Relaxed structures from a DFT study of the coincidence interface of Ru(0001) with β-Si3N4(0001)

They can include metastable forms and reference structures, such as a clean host or a free molecule. Learned potentials proposed many of the starting structures, and made any amorphous part.

A periodic cell (N96Ru149Si72), relaxed in r2SCAN with the first 67 atoms held:
317
Lattice="13.5215 0 0 -6.7608 11.71 0 0 0 24.551" pbc="T T T"
Ru 2.24 0.791 0.922
Ru -0.457 0.888 0.946
Ru 6.22 3.066 0.946
Ru -3.128 5.488 0.901
Ru -0.438 5.472 0.922
Ru 4.955 5.45 0.922
Ru 0.995 7.759 0.946
Ru 6.314 7.772 0.901
Ru -3.189 10.163 0.901
Ru 4.944 0.763 1.019
Ru -1.814 3.144 1.019
Ru 9.002 3.11 0.964
Ru 7.588 5.405 0.99
Ru -1.715 7.775 0.99
Ru 3.627 7.806 1.019
Ru -0.434 10.147 0.964
Ru -5.877 10.243 0.99
Ru 4.95 10.166 0.964
Ru 7.614 0.785 1.122
Ru 10.392 0.82 1.122
Ru 3.578 3.05 1.107
Ru 0.849 3.183 1.107
Ru 2.329 5.48 1.107
Ru -4.508 7.808 1.071
Ru 2.273 10.108 1.122
N 11.282 1.07 22.102
N 2.063 1.39 22.102
N 6.953 1.432 22.102
N 4.525 4.998 22.102
N 0.169 5.326 22.102
N 8.827 5.316 22.087
N -2.257 8.893 22.087
N 2.044 9.211 22.102
N 6.948 9.215 22.087
Si 5.221 1.648 22.237
Si -1.186 2.462 22.237
Si 9.543 3.704 22.163
Si -1.563 5.524 22.228
Si 5.563 6.399 22.228
Si 2.723 7.603 22.237
Si 5.194 9.401 22.163
Si -1.219 10.318 22.163
Si -4.003 11.5 22.228
N 4.497 0.027 22.293
N -2.228 3.9 22.293
N 4.488 7.787 22.293
N 9.013 0.001 23.5
Si 10.805 0.17 23.499
Si 7.971 1.469 23.499
N 8.974 2.833 23.487
N 2.252 3.904 23.497
Si 8.375 6.158 23.515
N -4.508 7.808 23.467
Si -2.761 8.08 23.515
Si 7.904 9.185 23.515
Si 1.502 10.075 23.499
N -0.181 10.261 23.487
N 4.724 10.329 23.487
Si 1.597 2.174 23.565
Si 4.079 4.202 23.565
Si 1.082 5.337 23.565
N -0.166 2.264 23.656
N 4.882 2.631 23.656
N -2.109 6.414 23.663
N 6.606 6.427 23.663
N 2.041 6.818 23.656
N -4.501 10.583 23.663
Ru 7.654 3.895 3.048
Ru 10.347 3.926 3.018
Ru 9.018 6.206 3.039
Ru -3.111 8.613 3.039
Ru -0.427 8.589 3.046
Ru 4.986 8.605 3.028
Ru 7.63 8.619 3.039
Ru -1.801 10.905 3.018
Ru 6.309 10.952 3.044
Ru 0.918 1.548 3.064
Ru 3.603 1.514 3.093
Ru 6.294 1.574 3.069
Ru 8.997 1.585 3.147
Ru 11.739 1.581 3.069
Ru -0.489 3.944 3.092
Ru 2.259 3.909 3.101
Ru 4.974 3.934 3.065
Ru -1.818 6.242 3.132
Ru 0.885 6.25 3.065
Ru 3.664 6.269 3.09
Ru 6.319 6.276 3.132
Ru 2.263 8.572 3.071
Ru -4.484 10.92 3.133
Ru 0.906 10.906 3.15
Ru 3.634 10.945 3.147
Ru -0.439 0.797 5.218
Ru 2.261 0.791 5.2
Ru 4.976 0.786 5.223
Ru 7.66 0.789 5.224
Ru 10.384 0.806 5.22
Ru -1.799 3.128 5.225
Ru 0.902 3.131 5.216
Ru 3.63 3.13 5.219
Ru 6.32 3.133 5.22
Ru 9.03 3.154 5.207
Ru -3.152 5.465 5.209
Ru -0.435 5.48 5.197
Ru 2.27 5.491 5.218
Ru 4.971 5.478 5.215
Ru 7.681 5.465 5.193
Ru -4.493 7.815 5.195
Ru -1.786 7.826 5.19
Ru 0.916 7.817 5.216
Ru 3.623 7.829 5.226
Ru 6.315 7.831 5.205
Ru 2.274 10.145 5.239
Ru 4.984 10.145 5.206
Ru -5.857 10.159 5.206
Ru -3.13 10.158 5.209
Ru -0.458 10.153 5.211
Ru 2.276 3.925 7.325
Ru 7.691 3.913 7.346
Ru 10.392 3.9 7.345
Ru 9.039 6.27 7.328
Ru -3.152 8.599 7.318
Ru -0.431 8.615 7.343
Ru 7.69 8.589 7.313
Ru 6.317 10.934 7.34
Ru -1.773 10.963 7.345
Ru 0.92 1.591 7.367
Ru 3.633 1.603 7.37
Ru 6.33 1.6 7.368
Ru 9.041 1.579 7.367
Ru 11.761 1.565 7.378
Ru -0.413 3.907 7.37
Ru 4.97 3.923 7.373
Ru -1.777 6.268 7.356
Ru 0.933 6.264 7.374
Ru 3.608 6.276 7.391
Ru 6.339 6.26 7.368
Ru 2.263 8.591 7.384
Ru 4.961 8.603 7.361
Ru -4.496 10.942 7.36
Ru 3.63 10.94 7.373
Ru 0.917 10.95 7.37
Ru 2.276 0.835 9.427
Ru -3.132 5.48 9.424
Ru -0.398 5.473 9.439
Ru 7.76 5.466 9.429
Ru -1.802 7.889 9.423
Ru 6.317 7.865 9.431
Ru 7.638 10.111 9.444
Ru -3.123 10.153 9.419
Ru -0.398 0.762 9.518
Ru 7.689 0.821 9.497
Ru 10.402 0.79 9.48
Ru 4.988 0.876 9.491
Ru -1.712 3.1 9.489
Ru 9.037 3.125 9.498
Ru 6.354 3.187 9.524
Ru 4.965 5.487 9.457
Ru -4.474 7.813 9.492
Ru 0.884 7.818 9.522
Ru 4.97 10.12 9.497
Ru -0.424 10.18 9.489
Ru 2.269 10.168 9.512
Ru 0.939 3.124 9.559
Ru 3.66 3.172 9.553
Ru 2.268 5.525 9.572
Ru 3.63 7.855 9.553
Ru -1.814 6.297 11.388
Ru 6.395 6.309 11.381
Ru -4.483 10.911 11.36
Ru 10.532 3.923 11.493
Ru 0.945 11.017 11.544
Ru -1.857 11.065 11.501
Ru 11.763 1.421 11.55
Ru 0.987 1.519 11.619
Ru 9.088 1.492 11.553
Ru 6.453 1.668 11.564
Ru 2.308 3.98 11.558
Ru 4.996 4.02 11.638
Ru 7.693 4.053 11.625
Ru 9.09 6.199 11.581
Ru -0.519 8.59 11.591
Ru 7.632 8.59 11.563
Ru -3.121 8.657 11.575
Ru 2.097 8.691 11.567
Ru 6.407 10.826 11.618
Ru 3.608 10.91 11.568
Ru 3.573 1.677 11.661
Ru -0.318 3.918 11.669
Ru 0.835 6.25 11.662
Ru 3.629 6.308 11.697
N 6.865 9.306 13.415
Si 5.106 9.451 13.376
N 2.09 1.384 13.49
N 4.528 4.957 13.503
N 0.119 5.275 13.507
N 8.639 5.266 13.482
Si 5.601 6.347 13.543
N 4.491 7.743 13.465
N -2.204 8.76 13.508
Si -4.072 11.442 13.546
N 11.269 1.195 13.573
N 6.796 1.365 13.595
Si 5.089 1.528 13.606
Si -1.244 2.597 13.594
Si 9.347 3.695 13.569
N 11.108 3.963 13.628
Si -1.616 5.578 13.562
Si 2.737 7.501 13.616
N 2.087 9.082 13.6
Si -1.188 10.138 13.591
N -2.275 11.548 13.634
N 2.229 3.883 14.796
N 8.954 7.799 14.817
Si 7.899 9.228 14.849
N 2.225 11.684 14.817
Si 10.748 0.194 14.867
Si 7.893 1.368 14.903
Si 1.541 2.276 14.886
Si 3.972 4.079 14.901
Si 1.159 5.263 14.911
Si 8.239 6.191 14.897
Si -2.809 7.96 14.914
Si 1.561 10.048 14.91
N 4.68 10.275 14.893
N -0.206 2.498 14.986
N 4.643 2.459 15.007
N 8.902 2.812 14.976
N -2.09 6.377 15.025
N 6.517 6.379 15.008
N 2.205 6.667 15.025
N -0.193 10.205 14.988
N -4.585 10.63 14.985
N 6.94 9.232 16.334
Si 5.181 9.411 16.336
N 11.258 1.006 16.36
N 1.99 1.411 16.363
N 6.945 1.399 16.393
Si 5.191 1.594 16.423
Si -1.235 2.442 16.406
Si 9.466 3.695 16.385
N 11.231 3.868 16.382
N 4.486 4.916 16.373
N 0.188 5.308 16.387
N 8.748 5.315 16.352
Si -1.573 5.487 16.424
Si 5.502 6.364 16.411
Si 2.71 7.593 16.424
N 4.461 7.789 16.36
N -2.288 8.828 16.366
N 2.007 9.209 16.393
Si -1.238 10.252 16.396
Si -4.051 11.504 16.398
N -2.285 11.684 16.38
Si 10.754 0.167 17.799
Si 7.946 1.409 17.816
Si 1.513 2.269 17.808
N -0.246 2.439 17.846
N 8.972 2.854 17.828
N 2.23 3.886 17.797
Si 3.988 4.074 17.819
Si 1.185 5.312 17.821
Si 8.268 6.177 17.795
N 6.505 6.349 17.844
N 8.983 7.793 17.781
Si -2.781 7.978 17.807
Si 7.938 9.221 17.778
Si 1.517 10.077 17.816
N -0.247 10.245 17.829
N 4.719 10.265 17.799
N -4.553 10.663 17.842
N 2.232 11.694 17.803
N 4.719 2.464 17.861
N -2.044 6.365 17.859
N 2.213 6.751 17.866
N 11.273 1.018 19.245
N 8.756 5.316 19.238
N -2.26 8.831 19.244
N 6.966 9.244 19.233
Si 5.203 9.411 19.249
N 1.998 1.411 19.255
N 6.967 1.44 19.264
Si 5.205 1.608 19.309
Si -1.224 2.462 19.299
Si 9.496 3.706 19.263
N 11.255 3.893 19.305
N 4.505 4.927 19.26
N 0.206 5.338 19.27
Si -1.555 5.509 19.305
Si 5.531 6.369 19.297
Si 2.73 7.605 19.306
N 4.488 7.793 19.299
N 1.996 9.215 19.26
Si -1.231 10.273 19.269
Si -4.032 11.51 19.29
N -2.275 11.7 19.304
Si 10.772 0.175 20.686
Si 7.969 1.433 20.688
Si 1.53 2.278 20.694
N -0.227 2.455 20.744
N 9.01 2.864 20.701
N 2.245 3.897 20.721
Si 4.004 4.089 20.702
Si 1.202 5.326 20.7
Si 8.287 6.188 20.673
N -2.039 6.377 20.75
N 6.53 6.369 20.741
N 9.003 7.802 20.694
Si -2.763 7.989 20.681
Si 7.963 9.231 20.668
Si 1.52 10.089 20.688
N -0.241 10.275 20.697
N 4.728 10.266 20.692
N -4.523 10.663 20.744
N 2.247 11.706 20.72
N 4.729 2.48 20.753
N 2.232 6.759 20.755

A periodic cell (N96Ru149Si72), relaxed in r2SCAN with the first 67 atoms held:
317
Lattice="13.5215 0 0 -6.7608 11.71 0 0 0 24.551" pbc="T T T"
Ru 2.24 0.791 0.922
Ru -0.457 0.888 0.946
Ru 6.22 3.066 0.946
Ru -3.128 5.488 0.901
Ru -0.438 5.472 0.922
Ru 4.955 5.45 0.922
Ru 0.995 7.759 0.946
Ru 6.314 7.772 0.901
Ru -3.189 10.163 0.901
Ru 4.944 0.763 1.019
Ru -1.814 3.144 1.019
Ru 9.002 3.11 0.964
Ru 7.588 5.405 0.99
Ru -1.715 7.775 0.99
Ru 3.627 7.806 1.019
Ru -0.434 10.147 0.964
Ru -5.877 10.243 0.99
Ru 4.95 10.166 0.964
Ru 7.614 0.785 1.122
Ru 10.392 0.82 1.122
Ru 3.578 3.05 1.107
Ru 0.849 3.183 1.107
Ru 2.329 5.48 1.107
Ru -4.508 7.808 1.071
Ru 2.273 10.108 1.122
N 11.282 1.07 22.102
N 2.063 1.39 22.102
N 6.953 1.432 22.102
N 4.525 4.998 22.102
N 0.169 5.326 22.102
N 8.827 5.316 22.087
N -2.257 8.893 22.087
N 2.044 9.211 22.102
N 6.948 9.215 22.087
Si 5.221 1.648 22.237
Si -1.186 2.462 22.237
Si 9.543 3.704 22.163
Si -1.563 5.524 22.228
Si 5.563 6.399 22.228
Si 2.723 7.603 22.237
Si 5.194 9.401 22.163
Si -1.219 10.318 22.163
Si -4.003 11.5 22.228
N 4.497 0.027 22.293
N -2.228 3.9 22.293
N 4.488 7.787 22.293
N 9.013 0.001 23.5
Si 10.805 0.17 23.499
Si 7.971 1.469 23.499
N 8.974 2.833 23.487
N 2.252 3.904 23.497
Si 8.375 6.158 23.515
N -4.508 7.808 23.467
Si -2.761 8.08 23.515
Si 7.904 9.185 23.515
Si 1.502 10.075 23.499
N -0.181 10.261 23.487
N 4.724 10.329 23.487
Si 1.597 2.174 23.565
Si 4.079 4.202 23.565
Si 1.082 5.337 23.565
N -0.166 2.264 23.656
N 4.882 2.631 23.656
N -2.109 6.414 23.663
N 6.606 6.427 23.663
N 2.041 6.818 23.656
N -4.501 10.583 23.663
Ru 7.642 3.892 3.044
Ru 10.337 3.923 3.018
Ru 9.005 6.202 3.038
Ru -3.123 8.612 3.037
Ru -0.44 8.586 3.047
Ru 4.978 8.601 3.017
Ru 7.617 8.613 3.037
Ru -1.812 10.902 3.017
Ru 6.297 10.95 3.046
Ru 0.907 1.544 3.061
Ru 3.589 1.509 3.091
Ru 6.281 1.569 3.068
Ru 8.984 1.58 3.143
Ru 11.728 1.577 3.067
Ru -0.499 3.942 3.098
Ru 2.247 3.906 3.1
Ru 4.959 3.925 3.064
Ru -1.834 6.238 3.127
Ru 0.869 6.245 3.06
Ru 3.646 6.266 3.095
Ru 6.304 6.272 3.13
Ru 2.251 8.568 3.069
Ru -4.496 10.918 3.13
Ru 0.889 10.902 3.145
Ru 3.625 10.941 3.145
Ru 2.235 0.784 5.197
Ru 4.949 0.779 5.223
Ru 7.632 0.783 5.213
Ru 10.356 0.792 5.216
Ru 13.058 0.784 5.225
Ru 0.871 3.121 5.211
Ru 3.602 3.118 5.219
Ru 6.291 3.122 5.213
Ru 9.001 3.145 5.203
Ru 11.695 3.125 5.22
Ru -0.468 5.474 5.201
Ru 2.236 5.48 5.225
Ru 4.945 5.464 5.198
Ru 7.655 5.459 5.189
Ru 10.345 5.459 5.209
Ru -1.814 7.823 5.185
Ru 0.891 7.81 5.214
Ru 3.592 7.817 5.224
Ru 6.291 7.821 5.207
Ru 9.001 7.811 5.19
Ru -0.485 10.145 5.208
Ru 2.247 10.137 5.216
Ru 4.96 10.138 5.206
Ru -3.157 10.153 5.207
Ru 7.638 10.152 5.191
Ru 11.713 1.541 7.347
Ru 2.222 3.91 7.326
Ru 7.65 3.905 7.336
Ru 10.349 3.891 7.344
Ru 8.997 6.266 7.317
Ru -3.194 8.592 7.319
Ru -0.473 8.603 7.345
Ru 4.919 8.589 7.344
Ru 7.653 8.579 7.318
Ru -1.819 10.95 7.343
Ru 6.279 10.921 7.347
Ru 0.877 1.577 7.365
Ru 3.587 1.592 7.378
Ru 6.289 1.589 7.368
Ru 8.996 1.566 7.354
Ru -0.456 3.901 7.377
Ru 4.926 3.903 7.369
Ru 0.879 6.245 7.373
Ru 3.559 6.24 7.378
Ru 6.294 6.243 7.354
Ru -1.82 6.264 7.357
Ru 2.213 8.577 7.368
Ru -4.54 10.939 7.358
Ru 0.876 10.935 7.358
Ru 3.582 10.92 7.359
Ru 2.222 0.828 9.441
Ru -1.76 3.075 9.434
Ru 4.908 5.453 9.436
Ru 7.708 5.457 9.426
Ru 10.331 5.484 9.415
Ru 6.295 7.816 9.424
Ru -1.857 7.894 9.419
Ru 7.6 10.1 9.425
Ru -3.194 10.152 9.431
Ru 7.644 0.795 9.482
Ru 10.341 0.764 9.482
Ru 13.066 0.753 9.535
Ru 4.935 0.858 9.489
Ru 8.987 3.107 9.473
Ru 6.301 3.173 9.526
Ru -0.471 5.44 9.465
Ru 0.826 7.808 9.514
Ru 3.511 7.772 9.496
Ru 8.987 7.813 9.5
Ru 2.211 10.139 9.498
Ru 4.918 10.146 9.487
Ru -0.468 10.17 9.488
Ru 0.816 3.107 9.553
Ru 3.596 3.147 9.562
Ru 2.175 5.482 9.57
Ru 10.563 3.916 11.438
Ru -1.888 6.319 11.383
Ru 6.344 6.258 11.379
Ru -4.564 10.928 11.391
Ru 9.017 1.514 11.536
Ru 2.171 3.898 11.548
Ru 4.881 8.463 11.5
Ru 3.518 10.931 11.536
Ru -1.911 11.048 11.491
Ru 0.909 10.986 11.543
Ru 11.695 1.399 11.559
Ru 6.407 1.651 11.553
Ru 4.927 3.991 11.622
Ru 7.713 3.995 11.585
Ru 0.749 6.181 11.643
Ru 9.024 6.191 11.578
Ru -3.151 8.647 11.57
Ru -0.587 8.58 11.614
Ru 2.089 8.622 11.563
Ru 7.58 8.585 11.573
Ru 6.35 10.839 11.599
Ru 0.892 1.528 11.689
Ru 3.515 1.661 11.665
Ru 3.514 6.158 11.679
N 2.131 1.398 13.498
Si -1.101 2.497 13.54
N -2.185 3.93 13.51
N 4.519 5.028 13.499
N 8.768 5.243 13.501
N 0.282 5.428 13.527
Si -1.439 5.563 13.515
N -2.111 8.757 13.475
N 7.04 9.342 13.507
N 11.317 1.183 13.598
N 6.85 1.381 13.586
Si 5.134 1.546 13.599
Si 9.534 3.698 13.562
Si 5.657 6.37 13.56
Si 2.906 7.554 13.625
N 4.669 7.877 13.636
N 2.165 9.098 13.6
Si 5.336 9.522 13.594
Si -1.122 10.165 13.578
Si -4.027 11.449 13.561
N -2.23 11.559 13.63
N 2.288 3.91 14.822
N -4.463 7.785 14.839
N 2.276 11.698 14.828
Si 10.786 0.237 14.908
Si 7.961 1.395 14.887
Si 1.615 2.301 14.905
Si 4.019 4.113 14.901
Si 1.266 5.34 14.919
Si 8.331 6.175 14.902
Si -2.703 7.937 14.888
Si 8.037 9.224 14.916
Si 1.621 10.055 14.907
N -0.129 2.492 14.984
N 4.698 2.487 14.995
N 9.019 2.819 14.958
N -1.998 6.354 14.978
N 6.601 6.357 15.011
N 2.352 6.707 15.033
N -0.133 10.217 14.981
N 4.775 10.351 14.988
N -4.483 10.641 15.022
N -2.212 8.824 16.349
N 11.298 1.047 16.387
N 2.06 1.428 16.381
N 7.009 1.439 16.377
Si 5.254 1.62 16.415
Si -1.175 2.466 16.398
Si 9.539 3.702 16.387
N -2.22 3.887 16.367
N 4.55 4.933 16.377
N 0.266 5.345 16.381
N 8.814 5.316 16.369
Si -1.496 5.501 16.4
Si 5.579 6.372 16.419
Si 2.796 7.62 16.442
N 4.551 7.813 16.401
N 2.073 9.228 16.399
N 7.023 9.237 16.367
Si 5.266 9.432 16.4
Si -1.178 10.261 16.389
Si -3.973 11.526 16.424
N -2.212 11.705 16.386
Si 10.796 0.192 17.814
Si 7.993 1.426 17.812
Si 1.562 2.286 17.818
N 9.025 2.863 17.827
N 2.279 3.902 17.807
Si 4.037 4.089 17.817
Si 1.238 5.331 17.825
Si 8.324 6.183 17.805
N -1.992 6.371 17.838
N -4.481 7.8 17.793
Si -2.724 7.983 17.793
Si 8.002 9.23 17.809
Si 1.564 10.09 17.82
N -0.2 10.257 17.831
N 4.772 10.291 17.832
N 2.276 11.709 17.808
N -0.198 2.455 17.85
N 4.766 2.479 17.854
N 6.562 6.355 17.86
N 2.271 6.767 17.871
N -4.493 10.674 17.858
N 8.793 5.323 19.25
N -2.223 8.835 19.239
N 7.002 9.251 19.245
N 4.519 0 19.309
N 11.302 1.034 19.259
N 2.03 1.421 19.267
N 6.998 1.451 19.254
Si 5.236 1.618 19.304
Si -1.191 2.474 19.298
Si 9.53 3.712 19.267
N -2.235 3.902 19.302
N 4.539 4.936 19.263
N 0.239 5.349 19.263
Si -1.522 5.518 19.293
Si 5.566 6.376 19.301
Si 2.765 7.615 19.316
N 4.524 7.803 19.314
N 2.029 9.225 19.267
Si 5.239 9.42 19.27
Si -1.199 10.281 19.265
Si -3.997 11.521 19.305
N 9.021 0.001 20.722
Si 10.785 0.182 20.687
Si 7.982 1.437 20.689
Si 1.544 2.286 20.699
N 4.745 2.484 20.748
N 9.026 2.867 20.7
N 2.26 3.904 20.725
Si 4.02 4.093 20.697
Si 1.215 5.331 20.703
Si 8.304 6.193 20.677
N -2.021 6.379 20.741
N -4.5 7.807 20.698
Si -2.744 7.991 20.673
Si 7.983 9.233 20.681
Si 1.534 10.095 20.69
N -0.226 10.28 20.703
N 4.742 10.274 20.699
N -4.505 10.665 20.749
N -0.211 2.462 20.751
N 6.548 6.372 20.751
N 2.247 6.763 20.756

A periodic cell (N96Ru151Si72), relaxed in r2SCAN with the first 67 atoms held:
319
Lattice="13.5215 0 0 -6.7608 11.71 0 0 0 24.551" pbc="T T T"
Ru 2.24 0.791 0.922
Ru -0.457 0.888 0.946
Ru 6.22 3.066 0.946
Ru -3.128 5.488 0.901
Ru -0.438 5.472 0.922
Ru 4.955 5.45 0.922
Ru 0.995 7.759 0.946
Ru 6.314 7.772 0.901
Ru -3.189 10.163 0.901
Ru 4.944 0.763 1.019
Ru -1.814 3.144 1.019
Ru 9.002 3.11 0.964
Ru 7.588 5.405 0.99
Ru -1.715 7.775 0.99
Ru 3.627 7.806 1.019
Ru -0.434 10.147 0.964
Ru -5.877 10.243 0.99
Ru 4.95 10.166 0.964
Ru 7.614 0.785 1.122
Ru 10.392 0.82 1.122
Ru 3.578 3.05 1.107
Ru 0.849 3.183 1.107
Ru 2.329 5.48 1.107
Ru -4.508 7.808 1.071
Ru 2.273 10.108 1.122
N 11.282 1.07 22.102
N 2.063 1.39 22.102
N 6.953 1.432 22.102
N 4.525 4.998 22.102
N 0.169 5.326 22.102
N 8.827 5.316 22.087
N -2.257 8.893 22.087
N 2.044 9.211 22.102
N 6.948 9.215 22.087
Si 5.221 1.648 22.237
Si -1.186 2.462 22.237
Si 9.543 3.704 22.163
Si -1.563 5.524 22.228
Si 5.563 6.399 22.228
Si 2.723 7.603 22.237
Si 5.194 9.401 22.163
Si -1.219 10.318 22.163
Si -4.003 11.5 22.228
N 4.497 0.027 22.293
N -2.228 3.9 22.293
N 4.488 7.787 22.293
N 9.013 0.001 23.5
Si 10.805 0.17 23.499
Si 7.971 1.469 23.499
N 8.974 2.833 23.487
N 2.252 3.904 23.497
Si 8.375 6.158 23.515
N -4.508 7.808 23.467
Si -2.761 8.08 23.515
Si 7.904 9.185 23.515
Si 1.502 10.075 23.499
N -0.181 10.261 23.487
N 4.724 10.329 23.487
Si 1.597 2.174 23.565
Si 4.079 4.202 23.565
Si 1.082 5.337 23.565
N -0.166 2.264 23.656
N 4.882 2.631 23.656
N -2.109 6.414 23.663
N 6.606 6.427 23.663
N 2.041 6.818 23.656
N -4.501 10.583 23.663
Ru 7.645 3.893 3.039
Ru 10.338 3.925 3.015
Ru 9.006 6.206 3.035
Ru -3.121 8.611 3.033
Ru -0.437 8.587 3.042
Ru 4.981 8.601 3.014
Ru 7.62 8.615 3.033
Ru -1.811 10.903 3.014
Ru 6.3 10.951 3.038
Ru 0.91 1.544 3.061
Ru 3.591 1.509 3.082
Ru 6.282 1.571 3.065
Ru 8.986 1.585 3.138
Ru 11.731 1.582 3.062
Ru -0.5 3.946 3.082
Ru 2.251 3.908 3.096
Ru 4.963 3.928 3.059
Ru -1.832 6.24 3.126
Ru 0.872 6.248 3.057
Ru 3.652 6.268 3.086
Ru 6.308 6.272 3.124
Ru 2.252 8.568 3.062
Ru -4.493 10.918 3.127
Ru 0.89 10.904 3.14
Ru 3.625 10.943 3.138
Ru 2.24 0.783 5.192
Ru 4.955 0.778 5.219
Ru 7.637 0.784 5.206
Ru 10.36 0.803 5.201
Ru 13.062 0.791 5.201
Ru 0.879 3.124 5.197
Ru 3.611 3.119 5.204
Ru 6.3 3.127 5.204
Ru 11.698 3.132 5.217
Ru 9.008 3.151 5.197
Ru -0.461 5.477 5.19
Ru 2.245 5.488 5.204
Ru 4.952 5.468 5.191
Ru 7.66 5.464 5.185
Ru 10.346 5.462 5.202
Ru -1.81 7.821 5.184
Ru 0.893 7.811 5.207
Ru 3.596 7.821 5.209
Ru 6.297 7.824 5.193
Ru 9.006 7.814 5.191
Ru -3.15 10.149 5.196
Ru -0.481 10.147 5.201
Ru 2.246 10.139 5.206
Ru 4.962 10.139 5.193
Ru 7.644 10.155 5.185
Ru 3.595 1.586 7.346
Ru 9.004 1.576 7.342
Ru 11.709 1.569 7.329
Ru -0.454 3.907 7.345
Ru 2.239 3.915 7.308
Ru 4.944 3.91 7.349
Ru 7.659 3.913 7.329
Ru 10.36 3.901 7.341
Ru -1.816 6.263 7.35
Ru 6.305 6.252 7.343
Ru 9.002 6.274 7.319
Ru -3.188 8.591 7.313
Ru -0.469 8.605 7.337
Ru 4.929 8.583 7.323
Ru 7.656 8.578 7.303
Ru -4.52 10.936 7.341
Ru -1.816 10.946 7.338
Ru 0.875 10.939 7.344
Ru 3.574 10.942 7.326
Ru 6.283 10.933 7.312
Ru 0.898 1.586 7.351
Ru 6.297 1.593 7.352
Ru 3.571 6.249 7.355
Ru 0.894 6.253 7.357
Ru 2.218 8.582 7.35
Ru -0.456 0.789 9.436
Ru 2.237 0.801 9.441
Ru -0.447 5.467 9.431
Ru 4.926 5.465 9.422
Ru 7.707 5.467 9.423
Ru 10.338 5.487 9.421
Ru 6.296 7.835 9.417
Ru -1.847 7.872 9.425
Ru -3.177 10.136 9.429
Ru 4.884 10.137 9.395
Ru 7.612 10.113 9.379
Ru 7.657 0.8 9.461
Ru 10.353 0.786 9.464
Ru 4.947 0.853 9.469
Ru -1.756 3.099 9.475
Ru 0.891 3.114 9.498
Ru 3.613 3.147 9.504
Ru 9 3.123 9.475
Ru 6.317 3.177 9.509
Ru 2.216 5.487 9.531
Ru 0.847 7.814 9.519
Ru 3.527 7.785 9.478
Ru 8.99 7.831 9.523
Ru -0.467 10.164 9.477
Ru 2.21 10.156 9.47
Ru -1.857 6.288 11.388
Ru 6.344 6.28 11.373
Ru -4.573 10.889 11.446
Ru 6.279 10.917 11.4
Ru 11.692 1.448 11.526
Ru 9.024 1.512 11.519
Ru 3.622 1.643 11.541
Ru 6.413 1.65 11.526
Ru 2.245 3.893 11.512
Ru 10.483 3.923 11.485
Ru 4.887 8.513 11.502
Ru 3.529 10.944 11.486
Ru -1.888 11.041 11.478
Ru 0.908 10.99 11.533
Ru -0.354 3.883 11.635
Ru 4.948 3.983 11.619
Ru 7.676 4.018 11.588
Ru 0.816 6.211 11.615
Ru 3.545 6.165 11.643
Ru 9.023 6.192 11.574
Ru -3.125 8.647 11.586
Ru -0.553 8.559 11.598
Ru 7.562 8.629 11.576
Ru 2.121 8.67 11.556
Ru 0.961 1.509 11.721
N 4.522 5.018 13.503
N 0.189 5.288 13.494
N 8.682 5.257 13.503
Si -1.544 5.573 13.548
N -2.131 8.787 13.513
Ru -6.178 11.391 13.533
N 11.405 1.173 13.606
N 1.947 1.27 13.646
N 6.881 1.398 13.576
Si 5.174 1.588 13.578
Si -1.166 2.599 13.606
Si 9.413 3.705 13.585
N 11.175 3.962 13.632
Si 5.649 6.368 13.555
Si 2.891 7.549 13.599
N 4.66 7.874 13.631
N 2.182 9.108 13.602
N 7.08 9.27 13.636
Si 5.369 9.519 13.583
Si -1.06 10.143 13.558
Si -3.866 11.416 13.575
N -2.142 11.578 13.635
N 2.274 3.881 14.816
N 2.294 11.701 14.832
Si 10.803 0.246 14.907
Si 7.956 1.38 14.898
Si 4.009 4.104 14.896
Si 1.228 5.295 14.897
Si 8.305 6.158 14.923
N -4.435 7.74 14.899
Si -2.688 7.948 14.919
Si 1.638 10.057 14.908
Si 1.552 2.301 14.984
N 4.689 2.478 14.991
N -0.174 2.555 15.045
N 8.975 2.815 14.989
N -1.987 6.375 15.018
N 6.583 6.373 15.022
N 2.297 6.692 15
Si 8.068 9.124 15.026
N -0.117 10.214 14.993
N 4.793 10.351 14.99
N -4.484 10.619 15.054
N 11.293 1.047 16.401
N 2.03 1.418 16.43
N 6.995 1.414 16.383
Si 5.244 1.614 16.415
Si -1.203 2.478 16.447
Si 9.517 3.697 16.406
N -2.247 3.894 16.409
N 4.53 4.927 16.376
N 0.255 5.333 16.38
N 8.792 5.304 16.384
Si -1.505 5.499 16.426
Si 5.56 6.367 16.422
Si 2.768 7.603 16.421
N 4.526 7.801 16.391
N -2.218 8.835 16.373
N 2.073 9.222 16.399
N 7.018 9.212 16.425
Si 5.251 9.418 16.408
Si -1.174 10.263 16.393
N -2.228 11.7 16.393
Si -3.983 11.529 16.469
Si 10.787 0.185 17.823
Si 7.982 1.415 17.818
N 9.011 2.853 17.84
N 2.268 3.897 17.813
Si 4.027 4.084 17.819
Si 1.228 5.327 17.824
Si 8.311 6.179 17.815
N -4.486 7.796 17.816
Si -2.727 7.984 17.812
Si 1.561 10.083 17.82
N -0.203 10.257 17.836
N 4.767 10.285 17.837
N 2.27 11.701 17.811
Si 1.545 2.287 17.858
N -0.211 2.46 17.882
N 4.757 2.474 17.854
N -1.995 6.375 17.856
N 6.548 6.351 17.861
N 2.258 6.762 17.862
Si 7.996 9.222 17.858
N -4.502 10.668 17.889
N -2.226 8.838 19.249
N 4.516 0 19.313
N 11.295 1.03 19.266
N 2.026 1.418 19.289
N 6.991 1.445 19.259
Si 5.232 1.617 19.307
Si -1.204 2.473 19.32
Si 9.52 3.708 19.276
N -2.245 3.901 19.317
N 4.531 4.933 19.263
N 0.233 5.347 19.265
N 8.784 5.319 19.255
Si -1.528 5.515 19.306
Si 5.558 6.373 19.304
Si 2.757 7.611 19.31
N 4.517 7.799 19.311
N 2.023 9.22 19.266
N 6.992 9.247 19.273
Si 5.229 9.416 19.279
Si -1.201 10.281 19.27
Si -3.998 11.521 19.327
Si 10.778 0.179 20.693
Si 7.978 1.434 20.693
Si 1.541 2.29 20.713
N 4.741 2.484 20.749
N 9.021 2.863 20.705
N 2.257 3.905 20.727
Si 4.016 4.093 20.701
Si 1.213 5.332 20.704
Si 8.301 6.192 20.682
N -2.024 6.38 20.746
N -4.501 7.804 20.703
Si -2.745 7.991 20.68
Si 7.983 9.229 20.696
Si 1.532 10.091 20.692
N -0.227 10.279 20.704
N 4.734 10.272 20.703
N 2.256 11.708 20.721
N -0.213 2.464 20.76
N 6.544 6.371 20.75
N 2.245 6.762 20.753
N -4.505 10.661 20.759
